Relaxed structures: R-3 ZnSnF6(01-12) on R-3m Ba3As2O8(0001)

2 cells of ZnSnF6(01-12) on 2 of Ba3As2O8(0001), with [01-1-1] along [1-210]; the film is strained by +4.9% and −0.4% in the plane and −0.2% along its normal. The learned potential PET-MAD placed the film on the substrate, for up to three pairs of terminations. DFT then relaxed up to 6 Å on each side of the interface, with the rest of the substrate held and the rest of the film rigid, and the same atoms of each slab alone.

The interface (12 As, 18 Ba, 60 F, 48 O, 10 Sn and 10 Zn atoms), relaxed in r2SCAN+rVV10:
158
Lattice="5.7519 0 0 0 9.9625 0 0 0 53.76" pbc="T T F"
Ba 2.88 4.979 6.758
Ba 0.004 9.96 6.758
O 2.861 0.076 7.186
O 4.256 2.444 7.193
O 1.511 2.469 7.196
O 5.737 5.057 7.186
O 1.38 7.425 7.193
O 4.387 7.45 7.196
As 2.876 1.66 7.786
As 0.001 6.641 7.786
O 2.876 4.978 9.214
O 0 9.959 9.214
Ba 0.002 3.325 9.272
Ba 2.877 8.307 9.272
O 2.876 1.651 9.482
O 0 6.632 9.482
As 0 0 10.907
As 2.876 4.981 10.907
O 0 1.603 11.463
O 1.488 4.18 11.463
O 4.264 4.18 11.463
O 2.876 6.584 11.463
O 1.388 9.161 11.463
O 4.364 9.161 11.463
Ba 2.876 1.66 12.031
Ba 0 6.642 12.031
Ba 0 3.321 13.678
Ba 2.876 8.302 13.678
O 1.388 0.801 14.246
O 4.364 0.801 14.246
O 2.876 3.378 14.246
O 1.488 5.783 14.246
O 4.264 5.783 14.246
O 0 8.36 14.246
As 0 0 14.826
As 2.876 4.981 14.826
O 0 3.321 16.257
O 2.876 8.302 16.257
Ba 2.876 1.66 16.389
Ba 0 6.642 16.389
O 0 0 16.52
O 2.876 4.981 16.52
As 0 3.321 17.951
As 2.876 8.302 17.951
O 1.388 2.519 18.531
O 4.364 2.519 18.531
O 0 4.924 18.531
O 1.488 7.501 18.531
O 4.264 7.501 18.531
O 2.876 9.905 18.531
Ba 0 0 19.099
Ba 2.876 4.981 19.099
Ba 2.876 1.66 20.746
Ba 0 6.642 20.746
O 5.735 1.727 21.282
O 1.375 4.119 21.32
O 4.354 4.126 21.325
O 2.897 6.709 21.283
O 1.504 9.1 21.319
O 4.277 9.108 21.328
As 5.74 3.318 21.867
As 2.891 8.299 21.868
O 2.761 1.562 23.332
O 0.113 6.546 23.331
Ba 0.047 0.059 23.505
Ba 2.842 5.041 23.504
O 5.729 3.262 23.555
O 2.898 8.243 23.556
As 2.852 1.66 25.024
As 0.034 6.643 25.022
O 2.878 3.269 25.539
O 0.024 8.251 25.541
O 4.247 0.883 25.581
O 4.386 5.877 25.585
O 1.506 0.899 25.718
O 1.377 5.87 25.709
Ba 5.715 3.339 26.036
Ba 2.927 8.317 26.038
F 4.441 3.071 28.518
F 4.209 8.059 28.519
F 0.374 4.824 29.813
F 0.333 9.818 29.789
F 3.253 0.345 29.86
F 3.291 5.335 29.855
Sn 4.468 3.783 30.287
Sn 4.45 8.762 30.276
Zn 1.587 1.232 30.464
Zn 1.615 6.212 30.466
F 2.767 2.818 30.749
F 5.705 7.278 30.745
F 5.701 2.295 30.825
F 2.766 7.793 30.821
F 4.619 4.412 32.16
F 4.638 9.378 32.152
F 1.774 0.462 32.267
F 1.772 5.438 32.269
F 3.636 2.139 33.535
F 3.639 7.118 33.543
F 0.844 2.757 33.562
F 0.843 7.733 33.551
Zn 4.838 8.688 34.049
Sn 1.966 1.21 34.087
Zn 4.837 3.708 34.05
Sn 1.966 6.191 34.087
F 0.276 0.3 34.586
F 3.07 4.622 34.574
F 0.276 5.281 34.586
F 3.07 9.603 34.574
F 2.213 1.926 35.897
F 5.089 2.98 35.908
F 2.213 6.908 35.897
F 5.089 7.961 35.908
F 4.234 0.29 37.231
F 1.27 4.612 37.218
F 4.234 5.271 37.231
F 1.27 9.594 37.218
Zn 2.456 1.209 37.74
Sn 5.331 3.7 37.74
Zn 2.456 6.191 37.74
Sn 5.331 8.681 37.74
F 0.68 2.131 38.248
F 0.68 7.112 38.248
F 3.638 2.791 38.259
F 3.638 7.772 38.259
F 2.699 0.489 39.581
F 5.575 4.417 39.571
F 2.699 5.47 39.581
F 5.575 9.398 39.571
F 4.631 2.122 40.891
F 1.844 2.781 40.904
F 4.631 7.103 40.891
F 1.844 7.762 40.904
Sn 2.941 1.209 41.413
Zn 0.066 3.7 41.413
Sn 2.941 6.19 41.413
Zn 0.066 8.681 41.413
F 1.26 0.288 41.935
F 4.06 4.642 41.923
F 1.26 5.269 41.935
F 4.06 9.623 41.923
F 3.134 1.985 43.215
F 3.134 6.966 43.215
F 0.281 3.032 43.33
F 0.281 8.013 43.33
F 4.907 0.134 44.659
F 2.11 4.627 44.668
F 4.907 5.115 44.659
F 2.11 9.608 44.668
Zn 3.28 1.199 45.025
Zn 3.28 6.181 45.025
Sn 0.42 3.657 45.219
Sn 0.42 8.639 45.219
F 1.632 2.117 45.633
F 1.632 7.098 45.633
F 4.533 2.576 45.676
F 4.533 7.557 45.676
F 0.541 4.39 46.967
F 0.541 9.371 46.967

The strained slab of R-3 ZnSnF6(01-12) alone (60 F, 10 Sn and 10 Zn atoms), relaxed in r2SCAN+rVV10:
80
Lattice="5.7519 0 0 0 9.9625 0 0 0 32" pbc="T T F"
F 4.387 3.034 6.773
F 4.388 8.016 6.772
F 3.301 0.313 8.13
F 0.388 4.828 8.084
F 3.301 5.295 8.131
F 0.388 9.808 8.082
Sn 4.503 3.747 8.523
Sn 4.503 8.728 8.522
Zn 1.644 1.212 8.751
Zn 1.645 6.194 8.752
F 0.009 2.29 9.079
F 2.821 2.778 9.067
F 0.009 7.271 9.079
F 2.821 7.76 9.068
F 4.651 4.375 10.408
F 4.65 9.354 10.407
F 1.795 0.434 10.552
F 1.794 5.416 10.553
F 3.656 2.123 11.82
F 0.867 2.746 11.837
F 3.656 7.105 11.819
F 0.867 7.727 11.837
Zn 4.854 3.7 12.301
Zn 4.854 8.681 12.301
Sn 1.984 1.198 12.358
Sn 1.984 6.179 12.358
F 3.087 4.612 12.845
F 3.087 9.593 12.845
F 0.293 0.29 12.856
F 0.293 5.271 12.856
F 2.23 1.917 14.168
F 5.105 2.97 14.178
F 2.23 6.898 14.168
F 5.105 7.951 14.178
F 4.251 0.28 15.501
F 1.286 4.603 15.488
F 4.251 5.261 15.501
F 1.286 9.584 15.488
Zn 2.473 1.2 16.01
Sn 5.347 3.69 16.01
Zn 2.473 6.181 16.01
Sn 5.347 8.671 16.01
F 0.697 2.121 16.518
F 3.655 2.781 16.529
F 0.697 7.103 16.518
F 3.655 7.762 16.529
F 5.592 4.407 17.841
F 5.592 9.389 17.841
F 2.715 0.479 17.851
F 2.715 5.461 17.851
F 4.648 2.112 19.162
F 1.861 2.771 19.175
F 4.648 7.093 19.162
F 1.861 7.752 19.175
Sn 2.957 1.199 19.683
Zn 0.083 3.69 19.683
Sn 2.957 6.181 19.683
Zn 0.083 8.671 19.683
F 1.276 0.278 20.205
F 4.077 4.633 20.194
F 1.276 5.26 20.205
F 4.077 9.614 20.194
F 3.15 1.975 21.486
F 3.15 6.957 21.486
F 0.297 3.022 21.601
F 0.297 8.003 21.601
F 4.924 0.124 22.929
F 2.127 4.617 22.939
F 4.924 5.105 22.929
F 2.127 9.598 22.939
Zn 3.296 1.19 23.295
Zn 3.296 6.171 23.295
Sn 0.437 3.647 23.489
Sn 0.437 8.629 23.489
F 1.649 2.107 23.904
F 4.55 2.566 23.946
F 1.649 7.088 23.904
F 4.55 7.547 23.946
F 0.558 4.38 25.238
F 0.558 9.361 25.238
